Relaxed structures: Be3Pt on amorphous HfO2

The learned potential PET-MAD made the oxide and the electrode by melting and quenching. DFT then relaxed the atoms toward forces of 0.1 eV/Å.

A periodic stack of oxide and electrode (Be92Hf42O84Pt31), relaxed in r2SCAN:
249
Lattice="10.5 0 0 0 10.5 0 0 0 26.9748" pbc="T T T"
O 8.511 3.19 0.108
Hf 3.566 5.837 0.083
Hf 5.044 0.269 0.413
O 0.884 2.248 0.79
Hf 6.554 7.15 0.946
O 6.585 9.342 0.922
O 10.315 7.86 1.096
O 0.371 4.798 1.437
O 3.069 4.305 1.537
O 5.203 5.764 1.499
O 8.705 0.865 1.573
O 2.75 6.898 1.663
O 4.221 9.568 1.935
Hf 9.991 9.73 1.929
O 1.449 9.905 1.893
O 8.224 6.568 2.132
O 5.541 1.226 2.257
Hf 1.574 3.3 2.436
Hf 10.231 6.357 2.456
Hf 2.668 8.655 2.834
O 6.173 7.729 2.888
Hf 3.898 5.436 3.034
Hf 6.294 9.711 3.035
O 8.474 8.978 3.227
Hf 8.737 1.871 3.341
O 2.473 1.733 3.488
O 10.325 3.197 3.457
O 10.156 0.315 3.739
O 0.885 7.566 3.657
Hf 4.467 1.775 3.835
O 4.9 3.794 3.808
O 2.26 4.578 4.049
O 3.829 7.262 4.032
O 7.436 0.632 4.209
O 7.656 3.391 4.161
O 9.334 5.737 4.19
Hf 7.746 7.163 4.155
O 4.808 10.385 4.472
O 2.037 9.583 4.778
O 6.13 6.081 4.967
Hf 1.123 0.984 5.108
O 6.816 8.822 5.162
Hf 9.401 4.026 5.266
Hf 6.198 4.046 5.445
Hf 8.713 9.94 5.368
O 9.681 1.947 5.479
O 9.372 8.015 5.512
Hf 0.932 8.096 5.735
O 5.427 2.078 5.784
Hf 4.405 6.955 5.882
O 2.354 2.33 6.11
O 2.388 6.607 6.094
Hf 2.283 4.44 6.266
O 0.152 10.078 6.341
Hf 5.662 10.271 6.343
O 7.879 4.669 6.42
O 4.386 4.903 6.385
O 0.309 4.697 6.492
O 4.507 8.651 6.863
O 7.607 10.463 6.998
Be 5.364 2.269 7.364
Be 2.738 1.989 7.772
Be 0.654 10.179 7.81
Be 7.658 4.524 7.941
Be 4.407 4.739 7.978
Be 0.215 4.609 8.075
Be 3.732 9.03 8.236
Be 7.546 0.483 8.48
Pt 4.629 0.697 8.727
Be 9.16 2.825 8.735
Pt 2.33 4.167 8.943
Pt 1.43 8.304 8.897
Pt 0.694 1.728 8.975
Pt 6.905 2.664 9.105
Be 9.765 7.511 9.107
Be 2.41 0.098 9.275
Be 4.412 3.094 9.329
Pt 9.036 5.299 9.509
Be 3.209 6.341 9.501
Be 7.395 7.077 9.601
Pt 5.501 5.561 9.678
Be 0.855 5.965 9.737
Be 0.199 10.088 9.855
Pt 5.382 8.401 10.043
Be 0.233 3.727 10.074
Be 9.034 1.14 10.173
Pt 8.522 9.234 10.278
Be 6.398 10.351 10.45
Be 3.131 8.326 10.569
Be 5.235 1.733 10.757
Be 8.511 3.448 10.842
Be 4.128 10.358 10.817
Be 5.984 3.748 11.004
Pt 2.999 2.304 11.108
Be 3.815 4.575 11.162
Be 8.955 6.935 11.218
Be 0.282 8.252 11.225
Be 0.826 1.605 11.301
Be 7.401 5.486 11.308
Be 7.212 1.942 11.454
Be 4.51 6.781 11.536
Pt 1.889 9.984 11.582
Pt 2.1 6.407 11.65
Be 6.952 8.017 11.676
Be 1.7 4.009 11.926
Be 10.066 10.273 11.947
Pt 9.994 4.772 12.142
Be 7.922 10.437 12.127
Be 4.833 8.951 12.239
Pt 9.349 1.958 12.434
Pt 5.744 0.647 12.641
Be 8.927 8.504 12.661
Be 3.458 0.619 12.78
Be 4.654 2.917 12.761
Pt 5.666 5.126 12.777
Be 10.334 6.887 12.951
Be 7.923 3.87 13.058
Be 7.633 6.638 13.241
Be 3.42 5.324 13.341
Be 2.825 8.43 13.385
Be 7.55 1.523 13.611
Be 0.595 0.94 13.663
Be 1.13 5.381 13.716
Be 2.542 2.456 13.784
Be 0.243 3.31 13.869
Be 4.939 7.423 13.873
Pt 0.381 8.963 13.861
Pt 7.001 8.972 13.892
Be 8.988 10.286 14.132
Be 4.705 9.706 14.235
Be 4.56 1.46 14.519
Be 9.445 5.293 14.508
Pt 2.473 0.125 14.812
Be 6.656 2.883 14.986
Pt 7.145 5.171 15.017
Pt 4.394 3.786 15.1
Pt 2.675 6.5 15.126
Be 0.334 6.913 15.093
Be 6.524 0.526 15.255
Pt 9.08 1.968 15.31
Be 2.022 4.069 15.306
Be 7.632 7.377 15.403
Be 0.987 2.117 15.552
Be 0.229 0.002 15.757
Be 5.041 6.167 15.798
Be 1.568 8.549 15.846
Be 3.808 8.415 15.862
Be 5.986 8.895 15.987
Be 3.073 2.012 16.119
Be 9.696 8.535 16.111
Be 4.374 0.08 16.211
Be 10.444 3.942 16.364
Be 5.285 1.953 16.48
Be 8.469 0.018 16.64
Be 8.331 3.984 16.613
Be 3.211 5.168 16.85
Pt 9.387 6.106 16.794
Be 6.178 3.895 16.909
Be 7.449 2.01 16.971
Be 1.215 5.792 16.973
Be 2.35 10.152 17.069
Be 7.073 5.992 17.178
Be 10.079 1.76 17.389
Be 4.051 3.385 17.55
Pt 7.771 8.322 17.545
Pt 6.236 0.16 17.743
Be 5.481 7.588 17.664
Pt 1.596 3.309 17.872
Pt 2.767 7.403 17.877
Be 0.385 7.662 17.854
Be 4.141 9.379 18.081
Pt 10.367 9.958 18.06
Pt 5.021 5.394 18.152
Pt 3.731 1.247 18.258
Be 1.433 1.083 18.442
Be 6.008 2.378 18.575
Be 10.362 4.901 18.56
Be 8.24 10.488 18.829
Be 1.781 9.142 18.873
Be 2.615 5.31 19.011
Be 6.107 8.95 19.149
Be 6.907 6.757 19.197
Be 4.29 7.259 19.501
Hf 4.095 3.271 20.145
O 6.043 2.608 20.177
O 10.213 5.094 20.176
O 8.141 0.262 20.365
O 2.693 4.909 20.62
O 5.982 9.158 20.638
Hf 1.007 3.481 20.695
O 7.319 6.66 20.699
Hf 10.045 0.033 20.833
Hf 6.231 0.654 20.834
O 4.51 7.112 21
O 10.211 2.046 21.198
O 2.677 2.364 21.39
O 1.515 10.131 21.468
Hf 9.022 5.979 21.563
O 5.076 4.35 21.777
O 9.784 8.601 21.773
Hf 6.161 7.825 22.109
O 8.426 4.175 22.205
Hf 3.739 5.788 22.294
O 4.826 0.641 22.419
O 7.158 1.657 22.43
Hf 2.881 0.688 22.565
Hf 1.201 8.405 22.559
O 1.958 6.578 22.723
Hf 6.571 3.539 22.752
O 0.7 3.741 22.802
O 9.583 0.428 23.038
O 6.851 9.535 23.032
O 10.091 6.287 23.249
O 7.812 7.142 23.184
Hf 9.571 2.47 23.313
O 2.925 9.222 23.353
O 4.776 7.19 23.538
Hf 8.789 9.107 23.745
O 3.153 4.499 23.8
Hf 6.34 0.721 24.219
Hf 1.154 5.207 24.165
O 0.377 8.851 24.249
O 5.311 2.608 24.257
O 6.898 4.792 24.303
O 2.373 1.427 24.384
O 7.846 2.365 24.633
O 9.685 4.201 24.723
Hf 8.568 6.045 24.847
Hf 3.804 8.383 25.03
Hf 3.529 3.033 25.182
O 7.939 10.334 25.151
O 10.358 1.872 25.43
O 4.982 10.036 25.37
O 8.935 7.939 25.468
O 2.383 6.85 25.569
O 1.853 4.055 25.876
O 0.005 6.009 25.939
Hf 6.74 3.724 26.012
O 2.226 9.369 26.126
Hf 0.483 8.039 26.153
Hf 1.512 0.782 26.327
O 4.743 4.226 26.309
Hf 8.64 1.159 26.475
O 6.44 1.552 26.528
O 4.863 7.347 26.5
O 7.42 5.692 26.569
Hf 10.422 3.831 26.651
O 3.428 1.483 26.775
O 10.226 10.16 26.811

A periodic stack of oxide and electrode (Be92Hf42O84Pt31), relaxed in r2SCAN:
249
Lattice="10.5 0 0 0 10.5 0 0 0 26.3052" pbc="T T T"
O 6.178 9.032 0.017
Hf 7.338 0.226 0.234
O 8.787 8.401 0.184
O 0.578 1.124 0.252
Hf 5.132 3.266 0.262
O 4.112 1.365 0.51
O 6.79 2.119 0.649
Hf 2.171 7.448 0.765
O 3.413 9.093 0.817
O 0.71 5.861 0.863
O 8.936 0.241 1.447
O 3.811 6.747 1.735
O 6.436 7.042 1.681
O 9.18 3.119 1.788
O 6.14 4.314 1.817
O 3.882 3.469 1.882
Hf 5.084 8.65 1.868
O 6.28 10.304 2.031
Hf 9.595 8.785 2.08
O 2.045 0.658 2.227
O 1.098 8.238 2.238
Hf 0.054 1.505 2.267
O 9.094 6.703 2.347
Hf 10.126 4.87 2.36
O 1.09 3.432 2.503
Hf 3.954 1.43 2.612
Hf 7.364 3.001 2.698
Hf 4.44 5.211 2.823
O 8.102 8.824 3.336
O 3.992 9.946 3.304
O 10.452 10.217 3.333
O 5.802 1.842 3.458
Hf 7.393 6.842 3.565
O 8.273 4.618 3.744
Hf 1.817 9.506 3.765
O 5.795 8.282 3.934
O 8.25 1.473 3.996
O 2.907 5.142 4.018
Hf 6.917 10.418 3.962
O 0.267 5.189 4.28
O 5.822 5.493 4.267
O 0.351 1.954 4.406
O 3.211 2.174 4.404
O 2.943 7.799 4.372
Hf 1.661 3.486 4.503
O 0.503 8.108 4.876
Hf 1.717 6.525 5.421
O 8.288 6.974 5.35
Hf 4.378 8.667 5.437
O 2.76 10.192 5.553
O 5.63 10.456 5.615
Hf 9.434 1.182 5.727
Hf 9.121 5.019 5.668
O 8.135 9.918 5.741
Hf 4.147 1.358 6.076
O 1.958 4.544 6.236
O 9.744 3.195 6.326
Hf 5.566 5.051 6.341
O 4.86 6.918 6.284
Hf 9.587 8.385 6.337
O 4.866 3.206 6.385
O 0.21 10.255 6.371
O 10.354 6.312 6.613
O 7.447 4.66 6.758
Be 6.966 10.404 6.799
Be 1.774 10.121 6.884
Be 1.999 4.883 7.699
Be 4.493 7.098 7.815
Be 9.568 2.957 7.874
Be 5.043 2.944 8.047
Pt 2.239 7.69 7.954
Pt 7.575 1.624 8.232
Be 0.19 6.459 8.185
Be 4.055 9.309 8.178
Be 1.422 2.458 8.287
Be 7.289 4.108 8.279
Pt 3.094 1.142 8.435
Be 5.363 0.793 8.664
Pt 6.295 9.097 8.789
Be 8.444 10.109 8.82
Pt 5.199 5.167 9.116
Pt 8.984 7.926 9.06
Be 2.235 9.707 9.212
Be 3.235 3.496 9.346
Pt 0.528 4.205 9.293
Pt 0.225 0.373 9.428
Be 2.899 5.979 9.422
Be 7.02 6.813 9.4
Be 9.089 5.574 9.498
Be 0.603 8.41 9.614
Be 8.811 3.501 9.771
Be 6.456 2.593 10.009
Be 4.987 7.568 9.991
Be 8.632 1.27 10.238
Be 4.418 9.772 10.223
Be 6.582 0.314 10.341
Be 1.608 2.093 10.362
Be 7.124 4.745 10.418
Be 0.768 6.197 10.598
Pt 4.47 1.518 10.875
Pt 2.617 8.102 10.888
Be 7.226 8.634 11.03
Be 9.436 9.567 10.974
Be 4.902 3.922 11.073
Pt 2.404 4.477 11.279
Be 8.931 7.048 11.284
Be 4.064 6.16 11.388
Be 1.298 10.106 11.375
Be 10.26 1.23 11.639
Be 8.67 5.004 11.791
Pt 6.429 6.531 11.795
Pt 8.381 2.835 11.91
Be 0.21 3.502 11.879
Be 0.499 8.002 11.998
Be 4.626 8.19 12.143
Be 3.408 10.223 12.138
Be 5.525 10.3 12.204
Pt 7.8 0.134 12.309
Be 6.145 2.064 12.347
Pt 1.962 1.694 12.527
Be 3.907 2.79 12.649
Pt 0.026 5.775 12.836
Be 8.874 8.56 12.91
Be 6.76 4.402 12.996
Be 2.4 6.464 13.076
Pt 4.448 4.867 13.196
Be 6.68 8.523 13.39
Pt 10.477 10.024 13.389
Be 1.816 4.11 13.537
Be 8.168 6.378 13.542
Be 2.155 8.934 13.461
Be 9.903 1.843 13.749
Be 9.121 4.115 13.82
Be 7.646 2.066 13.935
Be 3.848 1.027 14.007
Be 6.158 0.46 14.165
Be 0.281 7.607 14.211
Pt 4.542 9.317 14.174
Be 4.721 6.985 14.268
Be 8.227 10.275 14.504
Be 3.378 3.072 14.722
Pt 5.622 2.678 14.794
Be 3.19 5.308 15.028
Be 1.052 5.646 14.976
Pt 1.453 1.439 15.1
Be 7.481 4.482 15.216
Be 5.416 5.015 15.232
Pt 8.752 8.189 15.268
Pt 2.521 7.598 15.386
Be 9.328 5.915 15.482
Be 0.748 9.255 15.528
Be 6.447 9.292 15.625
Be 2.874 10.105 15.602
Be 7.046 6.597 15.731
Pt 8.727 2.685 15.848
Be 9.903 0.507 15.896
Be 1.89 3.763 15.94
Be 4.921 0.59 16.045
Be 7.086 1.108 16.088
Be 4.399 8.809 16.526
Be 0.284 2.517 16.603
Be 4.346 6.55 16.593
Be 0.391 7.218 16.587
Be 3.04 1.923 16.728
Be 6.45 3.3 16.941
Be 2.224 5.67 16.948
Pt 4.039 4.05 16.96
Pt 0.192 4.719 17.016
Be 7.98 9.526 17.037
Be 1.338 0.352 17.068
Be 5.9 5.419 17.366
Be 2.008 8.726 17.403
Pt 8.066 5.112 17.543
Be 8.744 7.342 17.523
Pt 6.237 7.723 17.557
Pt 10.147 9.297 17.677
Be 8.912 0.901 17.842
Pt 3.407 0.028 18.031
Be 9.196 3.244 18.041
Pt 6.256 0.145 18.099
Be 4.742 2.031 18.25
Be 1.82 3.631 18.342
Be 4.274 8.402 18.59
Be 1.239 10.123 19.047
O 9.175 2.023 19.057
Be 4.429 4.151 19.109
Be 7.887 9.159 19.07
O 1.671 2.844 19.72
Be 5.561 6.617 19.666
O 4.634 2.715 19.848
Hf 7.278 1.744 19.939
Hf 8.12 5.163 20.098
O 4.46 7.819 20.079
O 4.64 5.27 20.201
Hf 3.03 1.286 20.378
O 1.002 0.359 20.505
O 7.54 9.047 20.538
O 1.706 5.716 20.602
O 6.821 6.554 20.618
O 6.992 3.643 20.685
Hf 5.491 9.678 20.676
Hf 10.489 2.402 20.789
O 9.874 4.332 20.819
O 9.569 7.458 21.07
Hf 3.286 6.551 21.273
O 3.775 10.312 21.415
O 6.306 0.933 21.511
O 8.799 1.396 21.47
Hf 0.001 9.277 21.469
Hf 5.131 3.683 21.751
Hf 0.198 5.959 21.861
O 1.552 7.933 21.858
Hf 7.697 7.692 22.114
O 3.569 2.425 22.176
O 5.938 8.714 22.491
O 3.549 4.863 22.569
O 8.548 5.665 22.566
O 0.694 2.359 22.678
O 8.834 9.397 22.692
O 5.944 5.348 22.956
O 3.744 7.373 23.14
Hf 7.563 1.24 23.17
O 6.348 2.888 23.265
O 1.128 4.982 23.341
O 0.639 9.832 23.39
Hf 2.379 3.262 23.547
Hf 7.597 4.488 23.93
O 0.042 7.23 23.925
Hf 2.036 8.315 23.884
O 8.737 2.777 23.991
Hf 4.447 5.68 24.297
O 7.694 7.854 24.279
Hf 5.308 9.044 24.357
O 6.368 0.289 24.534
O 2.135 1.536 24.637
Hf 9.543 8.916 24.606
O 3.423 9.656 24.589
Hf 0.019 1.789 24.686
O 8.902 0.398 24.928
O 3.759 3.886 25.072
Hf 0.312 5.522 25.193
O 2.358 6.583 25.198
O 5.308 7.187 25.25
O 0.547 3.579 25.299
O 8.738 5.539 25.447
O 6.191 4.854 25.497
O 1.119 8.913 25.785
Hf 7.215 6.95 26.087
Hf 2.44 0.28 26.214

A periodic stack of oxide and electrode (Be92Hf42O84Pt31), relaxed in r2SCAN:
249
Lattice="10.5 0 0 0 10.5 0 0 0 26.1639" pbc="T T T"
Hf 4.746 3.084 0.018
Hf 1.369 4.226 0.039
Hf 3.047 9.943 0.044
O 6.243 0.584 0.437
O 9.986 5.472 0.573
Hf 6.685 9.146 0.728
Hf 0.497 7.38 0.825
O 7.354 5.167 0.892
O 0.104 3.05 0.981
Hf 10.298 0.947 1.157
O 2.113 5.938 1.155
O 8.235 2.154 1.304
O 4.779 5.902 1.424
O 7.995 7.581 1.36
O 10.409 9.234 1.391
O 2.891 8.441 1.524
O 2.943 3.465 1.568
O 3.787 0.304 1.665
Hf 8.945 4.061 1.75
O 5.291 2.584 1.872
O 5.582 8.299 2.322
O 1.342 1.299 2.459
Hf 6.608 6.449 2.465
O 7.496 9.957 2.468
Hf 6.751 1.327 2.587
Hf 3.442 5.084 2.834
O 0.121 7.174 2.837
Hf 3.324 1.802 2.959
Hf 9.213 8.878 3.033
O 9.622 0.458 3.139
Hf 3.901 9.182 3.077
O 9.897 3.934 3.394
O 7.367 4.843 3.378
O 5.123 0.546 3.764
O 5.058 5.831 4.01
O 3.152 7.522 4.038
O 4.225 3.401 4.143
O 1.91 5.213 4.106
O 7.982 7.472 4.057
O 2.652 10.439 4.077
O 7.217 2.386 4.191
Hf 0.738 0.647 4.311
O 1.943 2.495 4.6
Hf 1.172 7.242 4.622
O 0.194 9.082 4.602
Hf 6.2 4.187 4.907
Hf 0.409 3.984 5.004
O 10.119 2.008 5.514
O 10.343 5.95 5.479
Hf 8.392 6.432 5.702
O 7.467 0.236 5.824
Hf 5.414 0.378 5.796
Hf 4.27 6.844 5.78
O 5.034 8.796 5.757
O 8.196 4.214 5.877
Hf 8.237 2.182 6.125
Hf 3.267 3.07 6.148
O 6.423 6.044 6.13
O 3.554 1.109 6.343
O 5.924 2.498 6.328
O 4.366 4.77 6.364
O 2.324 7.075 6.413
O 1.564 3.905 6.786
Be 7.714 10.095 7.222
Be 5.41 8.725 7.319
Be 6.564 6.562 7.633
Be 3.374 0.809 7.896
Be 5.975 2.305 7.904
Be 4.653 4.818 7.905
Be 2.364 7.068 7.976
Pt 8.378 8 7.987
Be 1.048 4.211 8.176
Pt 5.563 0.107 8.595
Be 10.462 1.683 8.575
Be 9.415 6.047 8.647
Be 9.622 10.076 8.622
Pt 8.174 1.548 8.799
Pt 4.584 6.97 8.76
Be 3.619 9.185 8.811
Pt 1.391 10.247 8.929
Be 10.487 8.06 8.964
Be 6.449 8.246 9.118
Pt 4.217 2.856 9.204
Pt 9.72 3.797 9.351
Be 3.03 4.884 9.372
Be 7.623 9.956 9.376
Be 2.133 1.831 9.632
Be 6.95 3.553 9.654
Pt 1.037 6.026 9.666
Pt 7.29 5.83 9.883
Be 3.949 0.448 10.129
Be 5.074 4.97 10.051
Be 1.711 8.248 10.175
Be 6.175 1.55 10.387
Be 8.334 8.238 10.385
Be 1.29 3.815 10.539
Be 3.099 6.624 10.643
Be 5.971 9.677 10.761
Be 10.451 1.493 10.906
Be 9.489 5.509 10.856
Be 10.441 9.618 10.874
Be 5.833 7.359 11.002
Be 1.99 10.446 11.06
Be 8.3 2.411 11.178
Pt 3.767 8.762 11.246
Pt 8.428 0.095 11.485
Be 4.018 2.258 11.477
Pt 3.425 4.641 11.803
Pt 10.17 7.501 11.764
Be 7.954 4.431 11.993
Be 6.022 5.449 11.989
Be 7.879 6.706 12.001
Pt 5.993 3.155 12.101
Pt 1.922 2.066 12.153
Pt 10.09 3.544 12.205
Be 1.158 5.639 12.162
Be 7.237 8.803 12.282
Be 4.298 6.693 12.438
Be 1.646 8.715 12.421
Be 3.151 0.066 12.917
Pt 5.51 10.43 12.921
Be 0.863 0.316 12.975
Be 9.399 1.46 13.092
Be 7.143 1.602 13.133
Be 6.172 7.22 13.121
Be 9.523 5.7 13.172
Be 9.938 9.205 13.264
Be 3.666 8.456 13.618
Be 4.604 1.951 13.724
Be 2.777 5.945 13.724
Be 2.709 3.528 13.782
Be 4.776 4.604 13.847
Be 7.969 10.31 13.807
Be 0.69 7.203 13.885
Be 8.261 7.664 13.97
Pt 7.263 5.43 14.13
Be 9.004 3.819 14.211
Be 0.411 2.433 14.273
Be 6.198 8.854 14.403
Pt 0.827 4.905 14.54
Be 6.509 3.21 14.576
Be 2.341 1.313 14.699
Pt 1.728 9.439 14.652
Pt 4.755 6.831 14.841
Be 10.175 0.248 14.953
Be 4.149 10.299 15.019
Be 6.36 0.531 15.223
Pt 8.402 1.837 15.282
Be 9.253 5.908 15.386
Be 10.243 8.366 15.563
Pt 4.299 3.031 15.739
Be 1.902 3.132 15.666
Be 3.278 5.072 15.657
Pt 8.085 9.288 15.753
Be 5.7 4.946 16.043
Be 3.282 8.196 15.977
Be 10.164 3.535 16.138
Be 7.865 4.243 16.111
Be 7.02 7.132 16.052
Be 0.783 6.465 16.265
Be 5.536 8.949 16.49
Pt 0.69 1.465 16.737
Be 6.425 2.409 16.699
Be 2.689 10.308 16.868
Pt 4.9 0.631 17.11
Be 9.927 9.939 17.087
Be 5.088 6.796 17.249
Be 7.207 0.216 17.336
Be 2.903 1.969 17.285
Pt 1.679 4.556 17.332
Pt 9.204 7.227 17.334
Be 2.854 6.539 17.43
Pt 1.417 8.467 17.383
Be 8.527 2.937 17.536
Be 9.498 5 17.532
Be 4.076 4.619 17.851
Be 7.289 6.04 18.086
Be 3.893 8.426 18.23
Be 0.613 6.431 18.433
Pt 6.754 8.376 18.373
Be 10.483 3.109 18.47
Be 0.902 10.46 18.592
Pt 9.118 1 18.693
Be 7.019 1.915 18.807
Be 9.347 9.053 18.966
O 4.377 4.346 19.374
O 7.055 5.642 19.621
Be 7.434 10.134 19.56
O 3.746 8.101 19.769
O 1.081 6.393 19.903
O 0.153 3.462 20.027
O 6.694 2.646 20.111
Hf 8.372 4.086 20.066
Hf 2.021 4.586 20.072
Hf 5.029 6.207 20.097
O 1.392 10.384 20.068
O 2.699 2.707 20.401
Hf 1.498 8.325 20.369
O 9.762 8.496 20.365
Hf 8.085 7.488 20.804
Hf 0.973 1.65 20.884
Hf 4.784 2.96 20.943
Hf 4.954 9.42 20.945
O 6.957 10.208 21.005
O 4.471 0.886 21.164
O 9.062 5.759 21.222
O 3.368 5.569 21.379
O 5.779 7.501 21.593
O 5.833 4.696 21.684
Hf 7.941 1.315 21.828
O 2.841 8.894 21.84
O 8.374 3.37 21.985
O 1.21 4.406 22.155
O 10.032 1.362 22.298
O 0.716 7.337 22.342
O 2.102 1.294 22.54
O 6.227 2.157 22.695
O 8.079 8.005 22.754
O 3.944 3.153 22.882
Hf 10.332 5.612 22.88
O 5.166 9.643 23.035
Hf 4.044 0.987 23.229
Hf 6.896 4.112 23.257
Hf 2.891 4.808 23.322
Hf 1.953 8.352 23.541
O 7.887 0.364 23.64
Hf 5.692 7.766 23.685
O 0.3 9.643 23.784
O 3.707 6.91 23.911
Hf 0.809 1.202 24.122
O 8.756 5.008 24.072
Hf 8.923 9.133 24.227
O 2.857 10.102 24.185
O 6.356 5.88 24.298
O 1.259 5.593 24.481
O 1.633 3.022 24.651
O 6.511 3.139 25.148
O 7.17 8.135 25.098
O 9.656 1.698 25.219
O 9.743 7.522 25.246
O 4.095 1.503 25.264
Hf 7.697 1.392 25.418
O 3.642 4.691 25.396
Hf 8.116 6.268 25.564
O 1.973 8.059 25.592
O 4.792 8.487 25.767
O 1.331 0.497 26.06
Hf 3.625 6.775 26.115
O 8.502 10.075 26.056
